HgSc4P4Te (R3m)

HgSc4P4Te was modelled from HgIn4P4S (R3m; itself a constructed crystal) by replacing S by Te, then replacing In by Sc.

We optimised the atoms and lattice with plane-wave r2SCAN in our DFT code, keeping the symmetry. For comparison we relaxed it with PBEsol (our DFT code) and the machine-learned potential MACE-MPA-0.

Computing times, on virtual CPUs of a shared AMD EPYC server
Method | k-points | One run
r2SCAN (our DFT code) | 8×8×8 | 2.7 min on 1 CPU
r2SCAN (VASP) | 8×8×8 | not given
PBEsol (our DFT code) | 8×8×8 | 95 s on 1 CPU
MS0 (VASP) | 8×8×8 | not given
SCAN (VASP) | 8×8×8 | not given
HSE06 (our DFT code) | 8×8×8 | 82 s on 16 CPUs
MACE-MPA-0 | n/a | under 1 s on 1 CPU
One run is the wall time to compute the 10-atom cell from scratch, at fixed geometry with those k-points, plus any analysis of its bands, orbitals and charges, which differs between methods.

An atom moved by 1.4 Å as the cell relaxed, so its bonds may not be those that it was built with. A machine-learned potential finds that this structure, once disturbed, distorts and gains at least 18 meV per atom. The formation energy's elemental references include orthorhombic P.

Formation energy (eV/atom): r2SCAN gives −1.083, PBEsol gives −1.014, MACE-MPA-0 gives −0.980
Volume per atom (Å³): r2SCAN gives 20.62, PBEsol gives 19.85, MACE-MPA-0 gives 20.56

It has no band gap in r2SCAN. It has none in HSE06 either.

At 0 K, MACE-MPA-0 finds it unstable, with imaginary vibration at the zone centre (down to 76i cm⁻¹).

The crystal is trigonal (R3m). Its primitive cell in JSON:
{"lattice_angstrom": [[-3.7524, 0.0, 0.0], [1.8762, -3.2497, 0.0], [1.8762, 1.0832, 16.9129]], "species": ["P", "P", "P", "P", "Te", "Sc", "Sc", "Sc", "Sc", "Hg"], "fractional": [[0.8397, 0.9198, 0.7595], [0.474, 0.737, 0.211], [0.0516, 0.5258, 0.5774], [0.2637, 0.1319, 0.3956], [0.7349, 0.3675, 0.1024], [0.6583, 0.8292, 0.4875], [0.2294, 0.6147, 0.8441], [0.8718, 0.4359, 0.3077], [0.4441, 0.2221, 0.6662], [0.9808, 0.9904, 0.9711]]}